Relaxed structures from a DFT study of SiBrN(CH3)2 adsorbed on Si-terminated tetragonal WSi2(112)

They can include metastable forms and reference structures, such as a clean host or a free molecule. Learned potentials proposed many of the starting structures, and made any amorphous part.

A slab (BrC2H6NSi61W24), relaxed in rev-vdW-DF2 with the first 48 atoms held:
95
Lattice="12.8777 0 0 -3.2607 9.6582 0 0 0 25" pbc="T T F"
Si 3.079 3.092 6
Si 9.518 3.092 6
Si -0.154 6.311 6
Si 6.285 6.311 6
Si 3.051 9.531 6
Si 9.49 9.531 6
Si 5.51 2.3 6.67
Si 11.949 2.3 6.67
Si 2.276 5.519 6.67
Si 8.715 5.519 6.67
Si -0.957 8.739 6.67
Si 5.482 8.739 6.67
W 1.479 1.485 7.322
W 7.918 1.485 7.322
W 4.685 4.705 7.322
W 11.124 4.705 7.322
W 1.451 7.924 7.322
W 7.89 7.924 7.322
Si 3.887 0.671 7.973
Si 10.326 0.671 7.973
Si 0.654 3.89 7.973
Si 7.093 3.89 7.973
Si 3.86 7.109 7.973
Si 10.299 7.109 7.973
Si 3.085 3.098 8.643
Si 9.524 3.098 8.643
Si -0.148 6.317 8.643
Si 6.29 6.317 8.643
Si 3.057 9.537 8.643
Si 9.496 9.537 8.643
W 5.493 2.283 9.294
W 11.932 2.283 9.294
W 2.26 5.503 9.294
W 8.699 5.503 9.294
W -0.973 8.722 9.294
W 5.465 8.722 9.294
Si 1.462 1.468 9.946
Si 7.901 1.468 9.946
Si 4.668 4.688 9.946
Si 11.107 4.688 9.946
Si 1.435 7.907 9.946
Si 7.874 7.907 9.946
Si 3.893 0.676 10.616
Si 10.332 0.676 10.616
Si 0.66 3.896 10.616
Si 7.099 3.896 10.616
Si 3.866 7.115 10.616
Si 10.304 7.115 10.616
W 3.078 3.087 11.29
W 9.517 3.088 11.277
W -0.158 6.31 11.27
W 6.284 6.309 11.264
W 3.033 9.531 11.342
W 9.487 9.529 11.275
Si 5.527 2.271 11.889
Si 11.941 2.295 11.882
Si 2.258 5.522 11.885
Si 8.717 5.52 11.879
Si -0.961 8.709 11.87
Si 5.48 8.739 11.898
Si 4.661 4.711 12.646
Si 1.439 1.481 12.73
Si 7.871 7.89 12.721
Si 7.902 1.496 12.778
Si 11.097 4.688 12.758
Si 1.436 7.917 12.763
W 3.883 0.725 13.231
W 10.355 0.707 13.179
W 0.689 3.932 13.192
W 7.125 3.942 13.178
W 3.916 7.096 13.168
W 10.313 7.131 13.175
Si 3.005 3.1 13.894
Si 9.486 3.084 13.892
Si 6.274 6.264 13.88
Si -0.173 6.361 13.879
Si 9.407 9.541 13.893
Si 3.322 9.414 13.97
Si -1.155 8.966 14.341
Si 11.897 2.472 14.403
Si 5.307 2.755 14.406
Si 8.781 5.561 14.4
Si 2.241 5.678 14.406
Si 5.78 8.587 14.443
Si 4.901 0.331 15.428
H 7.475 1.708 16.161
N 5.369 1.971 16.212
H 3.329 2.403 16.654
C 6.702 2.055 16.86
C 4.322 2.531 17.109
H 6.911 3.101 17.132
Br 1.29 8.621 17.209
H 4.509 3.605 17.265
H 6.71 1.426 17.764
H 4.344 2.003 18.075

A slab (BrC2H6NSi61W24), relaxed in rev-vdW-DF2 with the first 48 atoms held:
95
Lattice="12.8777 0 0 -3.2607 9.6582 0 0 0 25" pbc="T T F"
Si 3.079 3.092 6
Si 9.518 3.092 6
Si -0.154 6.311 6
Si 6.285 6.311 6
Si 3.051 9.531 6
Si 9.49 9.531 6
Si 5.51 2.3 6.67
Si 11.949 2.3 6.67
Si 2.276 5.519 6.67
Si 8.715 5.519 6.67
Si -0.957 8.739 6.67
Si 5.482 8.739 6.67
W 1.479 1.485 7.322
W 7.918 1.485 7.322
W 4.685 4.705 7.322
W 11.124 4.705 7.322
W 1.451 7.924 7.322
W 7.89 7.924 7.322
Si 3.887 0.671 7.973
Si 10.326 0.671 7.973
Si 0.654 3.89 7.973
Si 7.093 3.89 7.973
Si 3.86 7.109 7.973
Si 10.299 7.109 7.973
Si 3.085 3.098 8.643
Si 9.524 3.098 8.643
Si -0.148 6.317 8.643
Si 6.29 6.317 8.643
Si 3.057 9.537 8.643
Si 9.496 9.537 8.643
W 5.493 2.283 9.294
W 11.932 2.283 9.294
W 2.26 5.503 9.294
W 8.699 5.503 9.294
W -0.973 8.722 9.294
W 5.465 8.722 9.294
Si 1.462 1.468 9.946
Si 7.901 1.468 9.946
Si 4.668 4.688 9.946
Si 11.107 4.688 9.946
Si 1.435 7.907 9.946
Si 7.874 7.907 9.946
Si 3.893 0.676 10.616
Si 10.332 0.676 10.616
Si 0.66 3.896 10.616
Si 7.099 3.896 10.616
Si 3.866 7.115 10.616
Si 10.304 7.115 10.616
W 3.067 3.088 11.281
W 9.534 3.094 11.316
W -0.164 6.306 11.293
W 6.281 6.323 11.302
W 3.043 9.533 11.282
W 9.487 9.507 11.288
Si 5.5 2.295 11.875
Si 11.952 2.275 11.891
Si 2.261 5.524 11.889
Si 8.725 5.495 11.87
Si -0.974 8.739 11.911
Si 5.472 8.743 11.895
Si 11.161 4.655 12.561
Si 7.879 1.472 12.74
Si 4.64 4.661 12.703
Si 1.446 7.927 12.713
Si 7.845 7.958 12.676
Si 1.468 1.434 12.752
W 3.919 0.725 13.182
W 10.37 0.717 13.204
W 0.688 3.923 13.176
W 7.111 3.922 13.168
W 10.342 7.07 13.235
W 3.864 7.162 13.183
Si 3.062 3.065 13.905
Si 9.481 3.099 13.938
Si -0.089 6.285 13.886
Si 6.078 6.277 13.914
Si 9.518 9.433 13.915
Si 3.009 9.536 13.906
Si -0.591 2.11 14.384
Si 5.563 2.385 14.38
Si 2.488 5.442 14.42
Si 8.29 5.985 14.352
Si 5.375 9.013 14.418
Si -0.64 8.629 14.452
Si 10.542 5.149 15.024
N 8.889 5.627 16.088
H 8.09 3.671 16.281
H 9.605 7.612 16.348
C 8.231 4.574 16.889
Br -1.05 4.805 16.918
C 9.056 6.849 16.916
H 7.242 4.925 17.226
H 8.064 7.245 17.188
H 8.857 4.344 17.764
H 9.619 6.599 17.826

A slab (BrC2H6NSi61W24), relaxed in rev-vdW-DF2 with the first 48 atoms held:
95
Lattice="12.8777 0 0 -3.2607 9.6582 0 0 0 25" pbc="T T F"
Si 3.079 3.092 6
Si 9.518 3.092 6
Si -0.154 6.311 6
Si 6.285 6.311 6
Si 3.051 9.531 6
Si 9.49 9.531 6
Si 5.51 2.3 6.67
Si 11.949 2.3 6.67
Si 2.276 5.519 6.67
Si 8.715 5.519 6.67
Si -0.957 8.739 6.67
Si 5.482 8.739 6.67
W 1.479 1.485 7.322
W 7.918 1.485 7.322
W 4.685 4.705 7.322
W 11.124 4.705 7.322
W 1.451 7.924 7.322
W 7.89 7.924 7.322
Si 3.887 0.671 7.973
Si 10.326 0.671 7.973
Si 0.654 3.89 7.973
Si 7.093 3.89 7.973
Si 3.86 7.109 7.973
Si 10.299 7.109 7.973
Si 3.085 3.098 8.643
Si 9.524 3.098 8.643
Si -0.148 6.317 8.643
Si 6.29 6.317 8.643
Si 3.057 9.537 8.643
Si 9.496 9.537 8.643
W 5.493 2.283 9.294
W 11.932 2.283 9.294
W 2.26 5.503 9.294
W 8.699 5.503 9.294
W -0.973 8.722 9.294
W 5.465 8.722 9.294
Si 1.462 1.468 9.946
Si 7.901 1.468 9.946
Si 4.668 4.688 9.946
Si 11.107 4.688 9.946
Si 1.435 7.907 9.946
Si 7.874 7.907 9.946
Si 3.893 0.676 10.616
Si 10.332 0.676 10.616
Si 0.66 3.896 10.616
Si 7.099 3.896 10.616
Si 3.866 7.115 10.616
Si 10.304 7.115 10.616
W 6.278 6.289 11.246
W 3.073 3.092 11.272
W 9.516 3.094 11.278
W -0.152 6.309 11.266
W 3.05 9.528 11.269
W 9.494 9.54 11.261
Si 5.51 2.288 11.865
Si 11.938 2.288 11.879
Si 2.278 5.509 11.877
Si 8.676 5.534 11.947
Si -0.96 8.741 11.876
Si 5.514 8.704 11.877
Si 11.138 4.699 12.632
Si 1.458 1.456 12.742
Si 1.426 7.905 12.742
Si 7.887 1.464 12.754
Si 4.667 4.717 12.75
Si 7.81 7.815 12.958
W 3.91 0.689 13.176
W 10.361 0.705 13.183
W 0.667 3.928 13.19
W 7.11 3.914 13.248
W 3.892 7.138 13.178
W 10.351 7.149 13.172
Si 9.508 3.045 13.872
Si 3.016 3.116 13.883
Si -0.197 6.301 13.879
Si 3.022 9.538 13.879
Si 9.471 9.48 13.862
Si 6.202 6.306 14.066
Si 5.352 2.464 14.334
Si -0.743 2.209 14.389
Si 2.175 5.749 14.376
Si -0.916 8.796 14.386
Si 5.403 8.923 14.371
Si 9.283 5.362 14.574
Si 7.434 4.539 15.644
H 4.585 4.701 16.146
N 6.319 5.926 16.129
H 7.865 7.346 16.439
C 5.031 5.519 16.731
H 4.337 6.373 16.724
C 6.939 7.008 16.925
H 6.24 7.858 16.99
Br 7.631 3.223 17.491
H 5.192 5.176 17.766
H 7.166 6.648 17.942

A slab (BrC2H6NSi61W24), relaxed in rev-vdW-DF2 with the first 48 atoms held:
95
Lattice="12.8777 0 0 -3.2607 9.6582 0 0 0 25" pbc="T T F"
Si 3.079 3.092 6
Si 9.518 3.092 6
Si -0.154 6.311 6
Si 6.285 6.311 6
Si 3.051 9.531 6
Si 9.49 9.531 6
Si 5.51 2.3 6.67
Si 11.949 2.3 6.67
Si 2.276 5.519 6.67
Si 8.715 5.519 6.67
Si -0.957 8.739 6.67
Si 5.482 8.739 6.67
W 1.479 1.485 7.322
W 7.918 1.485 7.322
W 4.685 4.705 7.322
W 11.124 4.705 7.322
W 1.451 7.924 7.322
W 7.89 7.924 7.322
Si 3.887 0.671 7.973
Si 10.326 0.671 7.973
Si 0.654 3.89 7.973
Si 7.093 3.89 7.973
Si 3.86 7.109 7.973
Si 10.299 7.109 7.973
Si 3.085 3.098 8.643
Si 9.524 3.098 8.643
Si -0.148 6.317 8.643
Si 6.29 6.317 8.643
Si 3.057 9.537 8.643
Si 9.496 9.537 8.643
W 5.493 2.283 9.294
W 11.932 2.283 9.294
W 2.26 5.503 9.294
W 8.699 5.503 9.294
W -0.973 8.722 9.294
W 5.465 8.722 9.294
Si 1.462 1.468 9.946
Si 7.901 1.468 9.946
Si 4.668 4.688 9.946
Si 11.107 4.688 9.946
Si 1.435 7.907 9.946
Si 7.874 7.907 9.946
Si 3.893 0.676 10.616
Si 10.332 0.676 10.616
Si 0.66 3.896 10.616
Si 7.099 3.896 10.616
Si 3.866 7.115 10.616
Si 10.304 7.115 10.616
W 3.076 3.092 11.281
W 9.514 3.088 11.271
W -0.161 6.316 11.275
W 6.278 6.307 11.271
W 3.045 9.528 11.265
W 9.497 9.528 11.281
Si 5.517 2.278 11.887
Si 11.953 2.291 11.88
Si 2.266 5.518 11.884
Si 8.708 5.51 11.874
Si -0.954 8.745 11.92
Si 5.478 8.737 11.884
Si 4.654 4.719 12.708
Si 1.46 1.461 12.773
Si 7.884 1.478 12.772
Si 11.082 4.683 12.755
Si 1.404 7.918 12.773
Si 7.847 7.908 12.766
W 3.943 0.721 13.238
W 10.36 0.701 13.182
W 0.686 3.923 13.184
W 7.14 3.934 13.181
W 3.889 7.136 13.179
W 10.317 7.115 13.164
Si 2.992 3.1 13.908
Si 9.47 3.096 13.886
Si -0.208 6.319 13.885
Si 6.236 6.326 13.888
Si 3.02 9.525 13.864
Si 9.427 9.548 13.886
Si 11.837 2.543 14.388
Si 5.329 2.7 14.352
Si 8.621 5.742 14.377
Si 2.16 5.77 14.397
Si 5.387 8.954 14.4
Si -1.221 8.829 14.51
Si 3.605 0.28 15.736
H 6.224 0.761 16.627
N 1.404 8.987 16.719
Br 2.669 1.937 17.061
H -0.004 7.465 17.116
C 2.595 9.615 17.284
H 3.401 8.867 17.39
C 0.889 7.916 17.569
H 1.657 7.129 17.677
H 5.656 0.399 18.279
H 0.626 8.281 18.581

A slab (BrC2H6NSi61W24), relaxed in rev-vdW-DF2 with the first 48 atoms held:
95
Lattice="12.8777 0 0 -3.2607 9.6582 0 0 0 25" pbc="T T F"
Si 3.079 3.092 6
Si 9.518 3.092 6
Si -0.154 6.311 6
Si 6.285 6.311 6
Si 3.051 9.531 6
Si 9.49 9.531 6
Si 5.51 2.3 6.67
Si 11.949 2.3 6.67
Si 2.276 5.519 6.67
Si 8.715 5.519 6.67
Si -0.957 8.739 6.67
Si 5.482 8.739 6.67
W 1.479 1.485 7.322
W 7.918 1.485 7.322
W 4.685 4.705 7.322
W 11.124 4.705 7.322
W 1.451 7.924 7.322
W 7.89 7.924 7.322
Si 3.887 0.671 7.973
Si 10.326 0.671 7.973
Si 0.654 3.89 7.973
Si 7.093 3.89 7.973
Si 3.86 7.109 7.973
Si 10.299 7.109 7.973
Si 3.085 3.098 8.643
Si 9.524 3.098 8.643
Si -0.148 6.317 8.643
Si 6.29 6.317 8.643
Si 3.057 9.537 8.643
Si 9.496 9.537 8.643
W 5.493 2.283 9.294
W 11.932 2.283 9.294
W 2.26 5.503 9.294
W 8.699 5.503 9.294
W -0.973 8.722 9.294
W 5.465 8.722 9.294
Si 1.462 1.468 9.946
Si 7.901 1.468 9.946
Si 4.668 4.688 9.946
Si 11.107 4.688 9.946
Si 1.435 7.907 9.946
Si 7.874 7.907 9.946
Si 3.893 0.676 10.616
Si 10.332 0.676 10.616
Si 0.66 3.896 10.616
Si 7.099 3.896 10.616
Si 3.866 7.115 10.616
Si 10.304 7.115 10.616
W 3.075 3.092 11.27
W 9.512 3.084 11.278
W -0.165 6.307 11.268
W 6.288 6.312 11.289
W 3.046 9.532 11.279
W 9.491 9.53 11.278
Si 5.504 2.295 11.887
Si 11.943 2.29 11.884
Si 2.263 5.527 11.882
Si 8.721 5.497 11.854
Si -0.954 8.733 11.948
Si 5.476 8.733 11.884
Si 1.479 1.499 12.676
Si 4.645 4.681 12.75
Si 11.087 4.669 12.745
Si 7.859 7.921 12.737
Si 7.882 1.477 12.753
Si 1.418 7.923 12.796
W 3.913 0.719 13.199
W 10.37 0.697 13.19
W 0.687 3.905 13.175
W 7.123 3.924 13.203
W 3.886 7.143 13.185
W 10.335 7.099 13.167
Si -0.119 6.293 13.848
Si 3.039 3.085 13.89
Si 9.462 3.112 13.899
Si 6.202 6.317 13.894
Si 2.986 9.531 13.902
Si 9.45 9.523 13.866
Si 5.45 2.472 14.376
Si 11.814 2.557 14.395
Si 2.312 5.583 14.402
Si 8.522 5.884 14.401
Si 5.356 9.001 14.387
Si -1.188 9.117 14.639
Si -2.127 7.059 15.606
H 8.129 8.271 16.067
N 8.954 6.312 16.236
H 9.526 4.339 16.774
C 8.121 7.423 16.769
H 7.08 7.086 16.897
Br -0.794 5.896 17.079
H 7.854 4.799 17.224
C 8.896 5.152 17.157
H 8.523 7.748 17.741
H 9.253 5.443 18.156
